Relaxed structures: P63/mmc BN(0001) on F-43m ZnS(110)

15 cells of BN(0001) on 4 of ZnS(110), with [11-20] along [1-10]; the film is strained by +1.2% and −0.9% in the plane and +0.4% along its normal. The learned potential PET-MAD placed the film on the substrate, for up to three pairs of terminations. DFT then relaxed up to 6 Å on each side of the interface, with the rest of the substrate held and the rest of the film rigid, and the same atoms of each slab alone.

The strained slab of P63/mmc BN(0001) alone (90 B and 90 N atoms), relaxed in r2SCAN+rVV10:
180
Lattice="-7.595 0 0 -3.7975 -10.7409 0 0 0 30.24" pbc="T T F"
N -8.789 -9.952 6.787
N -6.257 -9.952 6.787
N -3.725 -9.952 6.787
B -10.054 -9.242 6.787
B -7.523 -9.242 6.787
B -4.991 -9.242 6.787
N -10.054 -7.804 6.787
N -7.523 -7.804 6.787
N -4.991 -7.804 6.787
B -8.788 -7.093 6.787
B -6.257 -7.094 6.787
B -3.725 -7.094 6.787
N -8.788 -5.656 6.787
N -6.257 -5.656 6.787
N -3.725 -5.656 6.787
B -7.522 -4.945 6.787
B -4.991 -4.945 6.787
B -2.459 -4.946 6.787
N -7.522 -3.507 6.787
N -4.991 -3.507 6.787
N -2.459 -3.508 6.787
B -6.257 -2.797 6.787
B -3.725 -2.797 6.787
B -1.193 -2.797 6.787
N -6.257 -1.359 6.787
N -3.725 -1.359 6.787
N -1.194 -1.359 6.787
B -7.523 -0.649 6.787
B -4.991 -0.649 6.787
B -2.459 -0.649 6.787
B -8.811 -9.973 10.123
B -6.279 -9.973 10.123
B -3.748 -9.973 10.123
N -10.077 -9.263 10.123
N -7.546 -9.262 10.123
N -5.014 -9.262 10.123
B -10.077 -7.825 10.123
B -7.545 -7.824 10.123
B -5.013 -7.825 10.123
N -8.811 -7.114 10.123
N -6.279 -7.114 10.123
N -3.748 -7.114 10.123
B -8.811 -5.676 10.123
B -6.279 -5.676 10.123
B -3.748 -5.676 10.123
N -7.545 -4.966 10.123
N -5.014 -4.966 10.123
N -2.482 -4.966 10.123
B -7.545 -3.528 10.123
B -5.014 -3.528 10.123
B -2.482 -3.528 10.123
N -6.28 -2.818 10.123
N -3.748 -2.818 10.123
N -1.216 -2.818 10.123
B -6.279 -1.38 10.123
B -3.748 -1.38 10.123
B -1.216 -1.38 10.123
N -7.546 -0.67 10.123
N -5.014 -0.67 10.123
N -2.482 -0.669 10.123
N -8.808 -9.963 13.489
N -6.276 -9.963 13.489
N -3.744 -9.963 13.489
B -10.074 -9.252 13.489
B -7.542 -9.252 13.489
B -5.01 -9.252 13.489
N -10.073 -7.814 13.489
N -7.542 -7.814 13.489
N -5.01 -7.814 13.489
B -8.808 -7.104 13.489
B -6.276 -7.104 13.489
B -3.745 -7.104 13.489
N -8.808 -5.666 13.489
N -6.276 -5.666 13.489
N -3.744 -5.666 13.489
B -7.542 -4.955 13.489
B -5.01 -4.955 13.489
B -2.479 -4.955 13.489
N -7.542 -3.518 13.489
N -5.01 -3.518 13.489
N -2.478 -3.518 13.489
B -6.276 -2.807 13.489
B -3.745 -2.807 13.489
B -1.213 -2.807 13.489
N -6.276 -1.37 13.489
N -3.744 -1.37 13.489
N -1.213 -1.37 13.489
B -7.542 -0.659 13.489
B -5.01 -0.659 13.489
B -2.479 -0.659 13.489
B -8.81 -9.961 16.741
B -6.278 -9.961 16.741
B -3.747 -9.961 16.741
N -10.076 -9.25 16.741
N -7.545 -9.25 16.741
N -5.013 -9.25 16.741
B -10.076 -7.813 16.741
B -7.544 -7.813 16.741
B -5.013 -7.813 16.741
N -8.81 -7.102 16.741
N -6.279 -7.102 16.741
N -3.747 -7.102 16.741
B -8.81 -5.665 16.741
B -6.278 -5.665 16.741
B -3.747 -5.665 16.741
N -7.545 -4.954 16.741
N -5.013 -4.954 16.741
N -2.481 -4.954 16.741
B -7.544 -3.516 16.741
B -5.013 -3.516 16.741
B -2.481 -3.516 16.741
N -6.279 -2.806 16.741
N -3.747 -2.806 16.741
N -1.215 -2.806 16.741
B -6.278 -1.368 16.741
B -3.747 -1.368 16.741
B -1.215 -1.368 16.741
N -7.545 -0.657 16.741
N -5.013 -0.657 16.741
N -2.481 -0.657 16.741
N -8.802 -9.957 20.095
N -6.271 -9.957 20.095
N -3.739 -9.957 20.095
B -10.068 -9.248 20.094
B -7.537 -9.248 20.094
B -5.005 -9.248 20.094
N -10.068 -7.809 20.095
N -7.536 -7.809 20.095
N -5.005 -7.809 20.095
B -8.802 -7.099 20.094
B -6.271 -7.099 20.094
B -3.739 -7.099 20.094
N -8.802 -5.661 20.095
N -6.271 -5.661 20.095
N -3.739 -5.661 20.095
B -7.537 -4.951 20.094
B -5.005 -4.951 20.094
B -2.473 -4.951 20.094
N -7.536 -3.513 20.095
N -5.005 -3.513 20.095
N -2.473 -3.513 20.095
B -6.271 -2.803 20.094
B -3.739 -2.803 20.094
B -1.207 -2.803 20.094
N -6.271 -1.365 20.095
N -3.739 -1.365 20.095
N -1.207 -1.365 20.095
B -7.537 -0.655 20.094
B -5.005 -0.655 20.094
B -2.473 -0.655 20.094
B -8.799 -9.969 23.453
B -6.268 -9.969 23.453
B -3.736 -9.969 23.453
N -10.066 -9.259 23.453
N -7.534 -9.259 23.453
N -5.002 -9.259 23.453
B -10.065 -7.821 23.453
B -7.533 -7.821 23.453
B -5.002 -7.821 23.453
N -8.8 -7.11 23.453
N -6.268 -7.11 23.453
N -3.736 -7.11 23.453
B -8.799 -5.673 23.453
B -6.268 -5.673 23.453
B -3.736 -5.673 23.453
N -7.534 -4.962 23.453
N -5.002 -4.962 23.453
N -2.471 -4.962 23.453
B -7.533 -3.525 23.453
B -5.002 -3.525 23.453
B -2.47 -3.525 23.453
N -6.268 -2.814 23.453
N -3.736 -2.814 23.453
N -1.205 -2.814 23.453
B -6.268 -1.377 23.453
B -3.736 -1.377 23.453
B -1.204 -1.377 23.453
N -7.534 -0.666 23.453
N -5.002 -0.666 23.453
N -2.471 -0.666 23.453
